Relaxed structures from a DFT study of the etch step (*Si)GeH3 → *SiH + GeH2(g) (GeH2 leaving; once the site has reacted with 2 H2) on Si0.5Ge0.5(100)-(2×1), with one H on each dimer atom

They can include metastable forms, forms that only their symmetry keeps from distorting, and reference structures, such as a clean host or a free molecule. Many lattices were held, and may come from another functional. Learned potentials proposed many of the starting structures, and made any amorphous part.

A slab (28 Ge, 28 H and 28 Si atoms), relaxed in r2SCAN+rVV10 with the first 32 atoms held:
84
Lattice="11.0667 0 0 0 11.0667 0 0 0 25" pbc="T T F"
H 3.598 0.842 6.015
H 9.121 0.841 6.005
H 4.704 1.916 6.021
H 10.257 1.954 6.036
H 0.807 3.582 6.037
H 6.372 3.599 6.016
H 1.93 4.685 6.029
H 7.483 4.721 6.046
H 9.133 6.326 6.044
H 3.584 6.371 6
H 4.724 7.489 6.036
H 10.237 7.505 6.044
H 0.831 9.102 6.049
H 6.342 9.119 6.042
H 1.928 10.234 6.016
H 7.467 10.225 6.018
Ge 2.767 0 6.959
Ge 8.3 0 6.959
Si 0 2.767 6.959
Ge 5.533 2.767 6.959
Ge 2.767 5.533 6.959
Si 8.3 5.533 6.959
Si 0 8.3 6.959
Si 5.533 8.3 6.959
Si 1.383 1.383 8.343
Ge 6.917 1.383 8.343
Si 4.15 4.15 8.343
Ge 9.683 4.15 8.343
Si 1.383 6.917 8.343
Si 6.917 6.917 8.343
Ge 4.15 9.683 8.343
Ge 9.683 9.683 8.343
Si 2.722 2.807 9.672
Si 0.048 5.508 9.707
Ge 5.555 5.525 9.73
Ge 2.747 8.282 9.723
Si 8.255 8.299 9.692
Si 5.556 11.036 9.717
Ge 11.065 0.037 9.763
Ge 8.321 2.773 9.813
Ge 4.128 1.385 10.974
Ge 9.666 6.903 11.001
Si 1.356 4.116 11.132
Si 1.409 9.695 11.06
Si 9.698 1.387 11.216
Si 6.97 4.229 11.152
Ge 4.142 6.908 11.173
Ge 6.897 9.642 11.185
Ge 5.551 2.764 12.364
Ge 0.015 8.295 12.367
Si 2.771 11.061 12.352
Si 8.324 5.642 12.507
Si 0.014 2.74 12.561
Ge 2.739 5.487 12.585
Si 5.471 8.277 12.614
Ge 8.335 11.049 12.638
Si 1.447 1.282 13.805
Si 4.069 9.772 13.83
Ge 6.823 1.415 13.949
Ge 4.18 4.023 13.92
Ge 9.658 4.202 13.894
Si 6.832 6.852 13.934
Ge 1.322 6.964 13.931
Si 9.862 9.656 13.86
H 9.195 8.643 14.713
Si 4.97 0.447 15.116
Ge 3.227 2.155 15.137
Si 5.987 4.994 15.103
Ge 2.275 8.872 15.138
Si 0.539 10.605 15.076
Ge 7.76 3.303 15.172
Si 11.015 5.575 15.29
H 7.301 9.698 15.625
Ge 7.105 8.203 15.895
H 0.828 4.717 16.135
H 10.152 6.384 16.194
H 5.288 0.048 16.516
H 5.646 5.374 16.505
H 0.159 11.022 16.458
H 2.797 2.517 16.576
H 8.142 2.972 16.634
H 5.729 8.055 16.569
H 2.69 8.54 16.589
H 8.175 7.723 16.877

A slab (28 Ge, 28 H and 28 Si atoms), relaxed in r2SCAN+rVV10 with the first 32 atoms held:
84
Lattice="11.0667 0 0 0 11.0667 0 0 0 25" pbc="T T F"
H 3.598 0.842 6.015
H 9.121 0.841 6.005
H 4.704 1.916 6.021
H 10.257 1.954 6.036
H 0.807 3.582 6.037
H 6.372 3.599 6.016
H 1.93 4.685 6.029
H 7.483 4.721 6.046
H 9.133 6.326 6.044
H 3.584 6.371 6
H 4.724 7.489 6.036
H 10.237 7.505 6.044
H 0.831 9.102 6.049
H 6.342 9.119 6.042
H 1.928 10.234 6.016
H 7.467 10.225 6.018
Ge 2.767 0 6.959
Ge 8.3 0 6.959
Si 0 2.767 6.959
Ge 5.533 2.767 6.959
Ge 2.767 5.533 6.959
Si 8.3 5.533 6.959
Si 0 8.3 6.959
Si 5.533 8.3 6.959
Si 1.383 1.383 8.343
Ge 6.917 1.383 8.343
Si 4.15 4.15 8.343
Ge 9.683 4.15 8.343
Si 1.383 6.917 8.343
Si 6.917 6.917 8.343
Ge 4.15 9.683 8.343
Ge 9.683 9.683 8.343
Si 2.724 2.809 9.67
Si 0.058 5.519 9.708
Ge 5.544 5.531 9.723
Si 8.257 8.302 9.691
Si 5.559 11.043 9.716
Ge 0.008 0.023 9.771
Ge 8.333 2.744 9.771
Ge 2.72 8.292 9.767
Ge 4.111 1.371 10.974
Ge 9.657 6.896 11
Si 1.379 4.138 11.132
Si 6.942 4.147 11.064
Si 9.73 1.414 11.187
Ge 4.172 6.935 11.201
Si 1.329 9.663 11.153
Ge 6.927 9.677 11.181
Ge 5.52 2.774 12.36
Si 8.308 5.507 12.36
Si 2.775 11.039 12.359
Si 0.049 2.748 12.545
Ge 10.938 8.279 12.525
Ge 8.366 0.053 12.61
Ge 2.748 5.522 12.6
Si 5.544 8.308 12.634
Si 1.514 1.331 13.793
Ge 9.662 4.189 13.85
Si 6.956 6.773 13.782
Si 4.102 9.778 13.846
Ge 6.826 1.448 13.924
Ge 4.236 4.102 13.942
Ge 1.313 6.964 13.978
Si 9.768 9.778 14.021
H 7.986 7.474 14.593
Si 4.995 0.474 15.114
Ge 3.28 2.214 15.139
Si 6.076 5.064 15.121
Ge 2.286 8.894 15.138
Si 0.595 10.677 15.064
Ge 7.787 3.309 15.168
Si 11.001 5.54 15.29
H 6.928 9.301 15.679
Ge 8.42 9.471 15.974
H 0.778 4.634 16.12
H 10.128 6.325 16.206
H 0.282 0.028 16.463
H 5.331 0.092 16.515
H 5.732 5.506 16.503
H 2.825 2.544 16.577
H 8.19 2.953 16.617
H 2.684 8.581 16.599
H 8.582 10.809 16.715
H 8.876 8.348 16.905

A slab (28 Ge, 28 H and 28 Si atoms), relaxed in r2SCAN+rVV10 with the first 32 atoms held:
84
Lattice="11.0667 0 0 0 11.0667 0 0 0 25" pbc="T T F"
H 3.598 0.842 6.015
H 9.121 0.841 6.005
H 4.704 1.916 6.021
H 10.257 1.954 6.036
H 0.807 3.582 6.037
H 6.372 3.599 6.016
H 1.93 4.685 6.029
H 7.483 4.721 6.046
H 9.133 6.326 6.044
H 3.584 6.371 6
H 4.724 7.489 6.036
H 10.237 7.505 6.044
H 0.831 9.102 6.049
H 6.342 9.119 6.042
H 1.928 10.234 6.016
H 7.467 10.225 6.018
Ge 2.767 0 6.959
Ge 8.3 0 6.959
Si 0 2.767 6.959
Ge 5.533 2.767 6.959
Ge 2.767 5.533 6.959
Si 8.3 5.533 6.959
Si 0 8.3 6.959
Si 5.533 8.3 6.959
Si 1.383 1.383 8.343
Ge 6.917 1.383 8.343
Si 4.15 4.15 8.343
Ge 9.683 4.15 8.343
Si 1.383 6.917 8.343
Si 6.917 6.917 8.343
Ge 4.15 9.683 8.343
Ge 9.683 9.683 8.343
Si 2.723 2.809 9.672
Si 0.056 5.518 9.711
Ge 5.546 5.528 9.725
Si 8.26 8.3 9.689
Si 5.557 11.043 9.715
Ge 0.007 0.027 9.768
Ge 8.331 2.747 9.78
Ge 2.726 8.288 9.758
Ge 4.118 1.377 10.976
Ge 9.66 6.902 11.005
Si 1.37 4.129 11.137
Si 6.949 4.16 11.078
Si 1.351 9.675 11.129
Si 9.723 1.404 11.196
Ge 4.163 6.926 11.197
Ge 6.916 9.661 11.173
Ge 5.532 2.772 12.366
Si 8.307 5.531 12.383
Si 2.78 11.044 12.356
Ge 10.973 8.299 12.495
Ge 8.329 0.046 12.611
Si 0.038 2.744 12.558
Ge 2.74 5.512 12.601
Si 5.532 8.297 12.626
Si 1.507 1.318 13.798
Si 6.933 6.784 13.806
Si 4.107 9.775 13.835
Ge 4.228 4.09 13.941
Ge 9.655 4.196 13.862
Ge 6.825 1.445 13.951
Ge 1.311 6.966 13.97
Si 9.832 9.844 13.993
H 7.869 7.522 14.685
H 9.119 8.855 14.98
Si 4.988 0.464 15.119
Ge 3.273 2.203 15.139
Si 6.056 5.058 15.124
Ge 2.316 8.872 15.139
Si 0.642 10.663 15.116
Ge 7.779 3.314 15.182
Si 10.965 5.584 15.294
H 7.154 9.208 16.027
H 10.066 6.414 16.143
H 0.717 4.715 16.186
Ge 8.42 10.133 16.198
H 0.332 0.026 16.508
H 5.312 0.071 16.52
H 5.71 5.501 16.505
H 2.813 2.534 16.576
H 8.184 2.964 16.631
H 2.733 8.548 16.59
H 9.196 9.199 17.203

A slab (27 Ge, 26 H and 28 Si atoms), relaxed in r2SCAN+rVV10 with the first 32 atoms held:
81
Lattice="11.0667 0 0 0 11.0667 0 0 0 25" pbc="T T F"
H 3.598 0.842 6.015
H 9.121 0.841 6.005
H 4.704 1.916 6.021
H 10.257 1.954 6.036
H 0.807 3.582 6.037
H 6.372 3.599 6.016
H 1.93 4.685 6.029
H 7.483 4.721 6.046
H 9.133 6.326 6.044
H 3.584 6.371 6
H 4.724 7.489 6.036
H 10.237 7.505 6.044
H 0.831 9.102 6.049
H 6.342 9.119 6.042
H 1.928 10.234 6.016
H 7.467 10.225 6.018
Ge 2.767 0 6.959
Ge 8.3 0 6.959
Si 0 2.767 6.959
Ge 5.533 2.767 6.959
Ge 2.767 5.533 6.959
Si 8.3 5.533 6.959
Si 0 8.3 6.959
Si 5.533 8.3 6.959
Si 1.383 1.383 8.343
Ge 6.917 1.383 8.343
Si 4.15 4.15 8.343
Ge 9.683 4.15 8.343
Si 1.383 6.917 8.343
Si 6.917 6.917 8.343
Ge 4.15 9.683 8.343
Ge 9.683 9.683 8.343
Si 2.721 2.81 9.67
Si 0.053 5.514 9.708
Ge 5.548 5.528 9.727
Ge 2.735 8.285 9.748
Si 8.256 8.301 9.69
Si 5.555 11.042 9.716
Ge 0.004 0.031 9.767
Ge 8.327 2.756 9.791
Ge 4.116 1.38 10.974
Ge 9.662 6.901 10.998
Si 1.367 4.127 11.134
Si 6.954 4.184 11.101
Si 1.367 9.677 11.106
Si 9.717 1.403 11.204
Ge 4.158 6.92 11.193
Ge 6.91 9.662 11.179
Ge 5.529 2.774 12.361
Si 8.307 5.571 12.42
Ge 11.003 8.296 12.444
Si 2.77 11.051 12.354
Ge 8.349 0.022 12.619
Si 0.035 2.747 12.56
Ge 2.738 5.503 12.6
Si 5.509 8.297 12.625
Si 1.486 1.307 13.807
Si 6.895 6.805 13.849
Si 4.082 9.775 13.833
Ge 6.825 1.437 13.927
Ge 4.21 4.065 13.942
Ge 9.655 4.202 13.868
Si 9.819 9.73 13.935
Ge 1.31 6.968 13.954
H 7.729 7.592 14.795
H 9.035 8.939 14.918
Si 4.998 0.448 15.11
Ge 3.266 2.178 15.148
Si 6.03 5.038 15.124
Ge 2.277 8.885 15.138
Si 0.565 10.647 15.082
Ge 7.772 3.309 15.17
Si 10.952 5.61 15.289
H 10.041 6.455 16.111
H 0.697 4.769 16.214
H 5.352 0.03 16.497
H 5.688 5.457 16.514
H 0.215 11.063 16.472
H 2.824 2.52 16.588
H 8.17 2.957 16.623
H 2.691 8.558 16.591

A slab (27 Ge, 26 H and 28 Si atoms), relaxed in r2SCAN+rVV10 with the first 32 atoms held:
81
Lattice="11.0667 0 0 0 11.0667 0 0 0 25" pbc="T T F"
H 3.598 0.842 6.015
H 9.121 0.841 6.006
H 4.704 1.916 6.021
H 10.257 1.954 6.036
H 0.807 3.582 6.037
H 6.372 3.599 6.017
H 1.93 4.685 6.029
H 7.483 4.721 6.046
H 9.133 6.326 6.044
H 3.584 6.371 6
H 4.724 7.488 6.036
H 10.237 7.505 6.044
H 0.831 9.102 6.049
H 6.342 9.119 6.042
H 1.928 10.234 6.017
H 7.467 10.225 6.018
Ge 2.767 0 6.959
Ge 8.3 0 6.959
Si 0 2.767 6.959
Ge 5.533 2.767 6.959
Ge 2.767 5.533 6.959
Si 8.3 5.533 6.959
Si 0 8.3 6.959
Si 5.533 8.3 6.959
Si 1.383 1.383 8.343
Ge 6.917 1.383 8.343
Si 4.15 4.15 8.343
Ge 9.683 4.15 8.343
Si 1.383 6.917 8.343
Si 6.917 6.917 8.343
Ge 4.15 9.683 8.343
Ge 9.683 9.683 8.343
Si 2.721 2.81 9.671
Si 0.053 5.515 9.708
Ge 5.549 5.528 9.726
Ge 2.733 8.286 9.749
Si 8.257 8.301 9.691
Si 5.556 11.042 9.716
Ge 0.004 0.029 9.768
Ge 8.328 2.755 9.79
Ge 4.116 1.38 10.975
Ge 9.662 6.901 10.999
Si 1.369 4.129 11.135
Si 6.954 4.181 11.099
Si 1.365 9.675 11.11
Si 9.719 1.404 11.203
Ge 4.161 6.922 11.192
Ge 6.913 9.663 11.18
Ge 5.53 2.775 12.362
Si 8.306 5.568 12.416
Si 2.77 11.051 12.355
Ge 11.003 8.292 12.451
Ge 8.353 0.023 12.619
Si 0.036 2.749 12.56
Ge 2.743 5.506 12.6
Si 5.511 8.298 12.625
Si 1.49 1.311 13.808
Si 6.9 6.807 13.846
Si 4.083 9.775 13.833
Ge 6.826 1.436 13.927
Ge 4.216 4.071 13.943
Ge 9.654 4.203 13.867
Si 9.823 9.735 13.939
Ge 1.314 6.966 13.958
H 7.748 7.594 14.779
H 9.034 8.957 14.929
Si 4.999 0.448 15.109
Ge 3.271 2.182 15.149
Si 6.037 5.041 15.126
Ge 2.28 8.885 15.141
Si 0.572 10.652 15.084
Ge 7.774 3.308 15.171
Si 10.971 5.59 15.291
H 10.081 6.42 16.15
H 0.731 4.725 16.181
H 0.226 0.001 16.474
H 5.354 0.031 16.497
H 5.692 5.46 16.516
H 2.827 2.519 16.589
H 8.174 2.955 16.622
H 2.693 8.562 16.595

A slab (27 Ge, 26 H and 28 Si atoms), relaxed in r2SCAN+rVV10 with the first 32 atoms held:
81
Lattice="11.0667 0 0 0 11.0667 0 0 0 25" pbc="T T F"
H 3.598 0.842 6.015
H 9.121 0.841 6.005
H 4.704 1.916 6.021
H 10.257 1.954 6.036
H 0.807 3.582 6.037
H 6.372 3.599 6.016
H 1.93 4.685 6.029
H 7.483 4.721 6.046
H 9.133 6.326 6.044
H 3.584 6.371 6
H 4.724 7.489 6.036
H 10.237 7.505 6.044
H 0.831 9.102 6.049
H 6.342 9.119 6.042
H 1.928 10.234 6.016
H 7.467 10.225 6.018
Ge 2.767 0 6.959
Ge 8.3 0 6.959
Si 0 2.767 6.959
Ge 5.533 2.767 6.959
Ge 2.767 5.533 6.959
Si 8.3 5.533 6.959
Si 0 8.3 6.959
Si 5.533 8.3 6.959
Si 1.383 1.383 8.343
Ge 6.917 1.383 8.343
Si 4.15 4.15 8.343
Ge 9.683 4.15 8.343
Si 1.383 6.917 8.343
Si 6.917 6.917 8.343
Ge 4.15 9.683 8.343
Ge 9.683 9.683 8.343
Si 2.722 2.809 9.67
Si 0.054 5.514 9.707
Ge 5.548 5.528 9.726
Ge 2.735 8.285 9.748
Si 8.256 8.302 9.69
Si 5.556 11.042 9.716
Ge 0.004 0.03 9.766
Ge 8.328 2.754 9.789
Ge 4.117 1.379 10.975
Ge 9.663 6.9 10.996
Si 1.368 4.127 11.134
Si 6.954 4.181 11.098
Si 1.367 9.676 11.106
Si 9.718 1.401 11.203
Ge 4.158 6.92 11.193
Ge 6.911 9.663 11.179
Ge 5.531 2.774 12.361
Si 8.306 5.569 12.415
Ge 11.003 8.294 12.446
Si 2.77 11.051 12.354
Ge 8.349 0.022 12.622
Si 0.035 2.747 12.558
Ge 2.739 5.504 12.6
Si 5.509 8.298 12.624
Si 1.488 1.31 13.806
Si 6.898 6.807 13.844
Si 4.083 9.775 13.831
Ge 6.827 1.439 13.928
Ge 4.214 4.069 13.941
Ge 9.654 4.202 13.864
Si 9.823 9.732 13.937
Ge 1.31 6.968 13.956
H 7.741 7.595 14.781
H 9.041 8.948 14.927
Si 5 0.448 15.108
Ge 3.27 2.18 15.146
Si 6.034 5.042 15.123
Ge 2.279 8.886 15.138
Si 0.569 10.651 15.081
Ge 7.773 3.312 15.169
Si 10.957 5.602 15.288
H 10.052 6.44 16.124
H 0.708 4.751 16.199
H 0.219 0 16.471
H 5.352 0.03 16.496
H 5.691 5.461 16.513
H 2.827 2.519 16.586
H 8.173 2.959 16.62
H 2.692 8.559 16.591
